Relaxed surfaces of AuSbTe (C2/c)

Miller indices refer to the conventional cell with roughly a = 12.1 Å, b = 4.5 Å, c = 12.5 Å, beta = 105.6°. A slab's termination, or an adsorbate's site, needn't be the most stable one. Unless it was free, the lattice is the bulk crystal's, which may come from another functional.

A (110) slab with H added as an adsorbate (Au12HSb12Te12), relaxed in r2SCAN+rVV10 with the first 18 atoms held:
37
Lattice="6.4376 0 0 -3.2108 12.0207 0 0 0 25.6902" pbc="T T F"
Te 2.159 7.683 5.733
Au 2.515 10.274 6.31
Sb 6.184 0.897 6.474
Sb -0.709 4.852 6.477
Au -0.286 7.437 7.023
Te 3.592 1.604 7.282
Te -0.276 10.098 7.619
Au 3.428 4.26 7.718
Sb 3.695 6.914 7.995
Te 0.849 4.023 8.706
Sb -2.815 10.672 8.743
Au 0.73 1.304 8.942
Te 0.748 7.47 10.134
Au 0.954 10.204 10.136
Sb 4.545 0.835 10.467
Sb 4.229 4.518 10.794
Au -1.797 7.129 11.195
Te 1.917 1.393 11.422
Te -1.819 9.797 11.752
Au 1.855 4.049 11.992
Sb 2.258 6.664 12.398
Sb 1.992 10.349 12.73
Au 5.581 0.984 13.024
Te -0.684 3.718 13.052
Au -0.581 9.902 14.276
Te -0.761 7.167 14.457
Sb 2.998 0.537 14.576
Sb 2.81 4.274 15.151
Au 3.093 6.923 15.449
Te 0.405 1.062 15.515
Te 2.962 9.583 15.889
Au 0.365 3.72 16.136
Sb 0.785 6.311 16.682
Sb 0.374 10.189 16.791
Au 4.069 0.773 17.049
Te 4.345 3.464 17.377
H 4.644 0.543 18.536

A (110) slab with H added as an adsorbate (Au12HSb12Te12), relaxed in r2SCAN+rVV10 with the first 18 atoms held:
37
Lattice="6.4376 0 0 -3.2108 12.0207 0 0 0 25.6902" pbc="T T F"
Te 2.159 7.683 5.733
Au 2.515 10.274 6.31
Sb 6.184 0.897 6.474
Sb -0.709 4.852 6.477
Au -0.286 7.437 7.023
Te 3.592 1.604 7.282
Te -0.276 10.098 7.619
Au 3.428 4.26 7.718
Sb 3.695 6.914 7.995
Te 0.849 4.023 8.706
Sb -2.815 10.672 8.743
Au 0.73 1.304 8.942
Te 0.748 7.47 10.134
Au 0.954 10.204 10.136
Sb 4.545 0.835 10.467
Sb 4.229 4.518 10.794
Au -1.797 7.129 11.195
Te 1.917 1.393 11.422
Te -1.812 9.794 11.839
Au 1.851 4.052 12.001
Sb 2.262 6.663 12.403
Sb 1.953 10.388 12.641
Au 5.543 0.996 13.045
Te -0.696 3.72 13.06
Sb 2.891 0.523 14.445
Au -0.569 9.873 14.364
Te -0.786 7.138 14.53
H 2.761 9.937 14.792
Sb 2.781 4.194 15.196
Te 0.342 1.002 15.564
Au 3.092 6.837 15.575
Au 0.328 3.656 16.176
Te 2.929 9.451 16.414
Sb 0.74 6.226 16.747
Sb 0.215 10.26 16.919
Au 3.938 0.827 16.967
Te 4.317 3.434 17.456

A (110) slab with H added as an adsorbate (Au12HSb12Te12), relaxed in r2SCAN+rVV10 with the first 18 atoms held:
37
Lattice="6.4376 0 0 -3.2108 12.0207 0 0 0 25.6902" pbc="T T F"
Te 2.159 7.683 5.733
Au 2.515 10.274 6.31
Sb 6.184 0.897 6.474
Sb -0.709 4.852 6.477
Au -0.286 7.437 7.023
Te 3.592 1.604 7.282
Te -0.276 10.098 7.619
Au 3.428 4.26 7.718
Sb 3.695 6.914 7.995
Te 0.849 4.023 8.706
Sb -2.815 10.672 8.743
Au 0.73 1.304 8.942
Te 0.748 7.47 10.134
Au 0.954 10.204 10.136
Sb 4.545 0.835 10.467
Sb 4.229 4.518 10.794
Au -1.797 7.129 11.195
Te 1.917 1.393 11.422
Te -1.827 9.797 11.852
Au 1.849 4.046 11.997
Sb 2.263 6.652 12.395
Sb 1.933 10.39 12.641
Au 5.536 0.993 13.058
Te -0.696 3.718 13.061
Au -0.621 9.897 14.39
Sb 2.88 0.544 14.458
Te -0.772 7.149 14.538
Sb 2.787 4.184 15.207
Au 3.083 6.832 15.489
Te 0.34 1.039 15.587
Te 2.838 9.537 15.9
Au 0.335 3.691 16.197
Sb 0.771 6.263 16.745
Sb 0.279 10.309 16.911
Au 3.953 0.883 16.968
H 3.659 9.529 17.369
Te 4.326 3.48 17.478

A (110) slab with H added as an adsorbate (Au12HSb12Te12), relaxed in r2SCAN+rVV10 with the first 18 atoms held:
37
Lattice="6.4376 0 0 -3.2108 12.0207 0 0 0 25.6902" pbc="T T F"
Te 2.159 7.683 5.733
Au 2.515 10.274 6.31
Sb 6.184 0.897 6.474
Sb -0.709 4.852 6.477
Au -0.286 7.437 7.023
Te 3.592 1.604 7.282
Te -0.276 10.098 7.619
Au 3.428 4.26 7.718
Sb 3.695 6.914 7.995
Te 0.849 4.023 8.706
Sb -2.815 10.672 8.743
Au 0.73 1.304 8.942
Te 0.748 7.47 10.134
Au 0.954 10.204 10.136
Sb 4.545 0.835 10.467
Sb 4.229 4.518 10.794
Au -1.797 7.129 11.195
Te 1.917 1.393 11.422
Te -1.826 9.801 11.822
Au 1.847 4.057 11.998
Sb 2.261 6.668 12.404
Sb 1.948 10.356 12.688
Au 5.53 0.986 13.039
Te -0.699 3.718 13.059
Sb 2.828 0.618 14.33
Au -0.605 9.919 14.325
Te -0.725 7.156 14.494
Sb 2.796 4.184 15.154
Au 3.137 6.822 15.463
Te 0.33 1.023 15.556
Te 3.168 9.442 16.043
Au 0.339 3.687 16.168
Sb 0.621 10.361 16.647
Sb 0.818 6.26 16.698
Au 3.934 0.931 16.986
Te 4.313 3.49 17.447
H -0.16 9.249 17.69

A (110) slab with H added as an adsorbate (Au12HSb12Te12), relaxed in r2SCAN+rVV10 with the first 18 atoms held:
37
Lattice="6.4376 0 0 -3.2108 12.0207 0 0 0 25.6902" pbc="T T F"
Te 2.159 7.683 5.733
Au 2.515 10.274 6.31
Sb 6.184 0.897 6.474
Sb -0.709 4.852 6.477
Au -0.286 7.437 7.023
Te 3.592 1.604 7.282
Te -0.276 10.098 7.619
Au 3.428 4.26 7.718
Sb 3.695 6.914 7.995
Te 0.849 4.023 8.706
Sb -2.815 10.672 8.743
Au 0.73 1.304 8.942
Te 0.748 7.47 10.134
Au 0.954 10.204 10.136
Sb 4.545 0.835 10.467
Sb 4.229 4.518 10.794
Au -1.797 7.129 11.195
Te 1.917 1.393 11.422
Te -1.843 9.798 11.846
Au 1.844 4.049 11.995
Sb 2.269 6.657 12.4
Sb 1.927 10.362 12.679
Au 5.52 0.988 13.038
Te -0.705 3.722 13.058
Au -0.639 9.898 14.398
Sb 2.867 0.539 14.46
Te -0.728 7.157 14.5
Sb 2.743 4.076 15.173
Te 0.309 1.091 15.532
Au 3.189 6.71 15.462
Au 0.293 3.723 16.21
Te 3.008 10.02 16.341
H 3.081 8.219 16.443
Sb 0.826 6.287 16.705
Sb 0.272 10.298 16.932
Au 3.86 0.893 16.997
Te 4.276 3.495 17.479

A (110) slab with Cl added as an adsorbate (Au12ClSb12Te12), relaxed in r2SCAN+rVV10 with the first 18 atoms held:
37
Lattice="6.4376 0 0 -3.2108 12.0207 0 0 0 25.6902" pbc="T T F"
Te 2.159 7.683 5.733
Au 2.515 10.274 6.31
Sb 6.184 0.897 6.474
Sb -0.709 4.852 6.477
Au -0.286 7.437 7.023
Te 3.592 1.604 7.282
Te -0.276 10.098 7.619
Au 3.428 4.26 7.718
Sb 3.695 6.914 7.995
Te 0.849 4.023 8.706
Sb -2.815 10.672 8.743
Au 0.73 1.304 8.942
Te 0.748 7.47 10.134
Au 0.954 10.204 10.136
Sb 4.545 0.835 10.467
Sb 4.229 4.518 10.794
Au -1.797 7.129 11.195
Te 1.917 1.393 11.422
Te -1.821 9.798 11.759
Au 1.853 4.046 11.996
Sb 2.257 6.661 12.396
Sb 1.981 10.343 12.73
Au 5.57 0.972 13.039
Te -0.687 3.706 13.046
Au -0.592 9.851 14.274
Te -0.772 7.107 14.459
Sb 2.985 0.501 14.64
Sb 2.763 4.197 15.176
Au 3.079 6.857 15.432
Te 0.352 0.99 15.537
Te 2.94 9.53 15.865
Au 0.315 3.654 16.165
Sb 0.778 6.251 16.687
Sb 0.347 10.095 16.791
Au 4.006 0.673 17.054
Te 4.296 3.384 17.386
Cl 4.998 0.15 19.161

A (110) slab with Cl added as an adsorbate (Au12ClSb12Te12, net moment 0.9 μB), relaxed in r2SCAN+rVV10 with the first 18 atoms held:
37
Lattice="6.4376 0 0 -3.2108 12.0207 0 0 0 25.6902" pbc="T T F"
Te 2.159 7.683 5.733
Au 2.515 10.274 6.31
Sb 6.184 0.897 6.474
Sb -0.709 4.852 6.477
Au -0.286 7.437 7.023
Te 3.592 1.604 7.282
Te -0.276 10.098 7.619
Au 3.428 4.26 7.718
Sb 3.695 6.914 7.995
Te 0.849 4.023 8.706
Sb -2.815 10.672 8.743
Au 0.73 1.304 8.942
Te 0.748 7.47 10.134
Au 0.954 10.204 10.136
Sb 4.545 0.835 10.467
Sb 4.229 4.518 10.794
Au -1.797 7.129 11.195
Te 1.917 1.393 11.422
Te -1.875 9.82 11.692
Au 1.849 4.048 11.997
Sb 2.252 6.658 12.401
Sb 1.952 10.336 12.72
Au 5.545 0.968 13.052
Te -0.687 3.704 13.059
Au -0.699 9.893 14.189
Te -0.909 7.213 14.299
Sb 2.878 0.51 14.431
Sb 2.854 4.181 15.237
Au 3.067 6.869 15.448
Te 0.329 1 15.571
Te 2.872 9.535 15.899
Au 0.393 3.642 16.242
Sb 0.832 6.227 16.737
Sb 0.27 10.224 16.688
Au 3.964 0.847 16.879
Te 4.372 3.425 17.504
Cl 1.765 6.107 18.968

A (110) slab with Cl added as an adsorbate (Au12ClSb12Te12), relaxed in r2SCAN+rVV10 with the first 18 atoms held:
37
Lattice="6.4376 0 0 -3.2108 12.0207 0 0 0 25.6902" pbc="T T F"
Te 2.159 7.683 5.733
Au 2.515 10.274 6.31
Sb 6.184 0.897 6.474
Sb -0.709 4.852 6.477
Au -0.286 7.437 7.023
Te 3.592 1.604 7.282
Te -0.276 10.098 7.619
Au 3.428 4.26 7.718
Sb 3.695 6.914 7.995
Te 0.849 4.023 8.706
Sb -2.815 10.672 8.743
Au 0.73 1.304 8.942
Te 0.748 7.47 10.134
Au 0.954 10.204 10.136
Sb 4.545 0.835 10.467
Sb 4.229 4.518 10.794
Au -1.797 7.129 11.195
Te 1.917 1.393 11.422
Te -1.817 9.785 11.726
Au 1.857 4.05 12.02
Sb 2.239 6.671 12.444
Sb 2.004 10.318 12.766
Au 5.555 0.964 13.058
Te -0.693 3.699 13.052
Au -0.599 9.866 14.193
Sb 2.909 0.52 14.417
Te -0.627 7.131 14.36
Sb 2.83 4.177 15.141
Au 3.157 6.831 15.326
Te 0.362 1.071 15.572
Te 3.013 9.522 15.721
Au 0.361 3.748 16.192
Sb 0.442 10.251 16.64
Sb 0.724 6.348 16.731
Au 4.049 0.883 16.831
Te 4.349 3.463 17.429
Cl -1.288 7.054 18.112

A (110) slab with Cl added as an adsorbate (Au12ClSb12Te12, net moment 0.3 μB), relaxed in r2SCAN+rVV10 with the first 18 atoms held:
37
Lattice="6.4376 0 0 -3.2108 12.0207 0 0 0 25.6902" pbc="T T F"
Te 2.159 7.683 5.733
Au 2.515 10.274 6.31
Sb 6.184 0.897 6.474
Sb -0.709 4.852 6.477
Au -0.286 7.437 7.023
Te 3.592 1.604 7.282
Te -0.276 10.098 7.619
Au 3.428 4.26 7.718
Sb 3.695 6.914 7.995
Te 0.849 4.023 8.706
Sb -2.815 10.672 8.743
Au 0.73 1.304 8.942
Te 0.748 7.47 10.134
Au 0.954 10.204 10.136
Sb 4.545 0.835 10.467
Sb 4.229 4.518 10.794
Au -1.797 7.129 11.195
Te 1.917 1.393 11.422
Te -1.818 9.803 11.808
Au 1.845 4.041 11.995
Sb 2.266 6.644 12.391
Sb 1.98 10.366 12.723
Au 5.54 0.99 13.067
Te -0.694 3.719 13.067
Au -0.643 9.898 14.322
Sb 2.891 0.535 14.497
Te -0.769 7.166 14.513
Sb 2.798 4.259 15.236
Au 3.068 6.926 15.425
Te 0.348 1.097 15.613
Te 2.84 9.653 15.586
Au 0.345 3.767 16.21
Sb 0.793 6.359 16.738
Sb 0.347 10.301 16.803
Au 3.969 0.929 16.944
Te 4.34 3.529 17.5
Cl -2.545 9.669 17.995
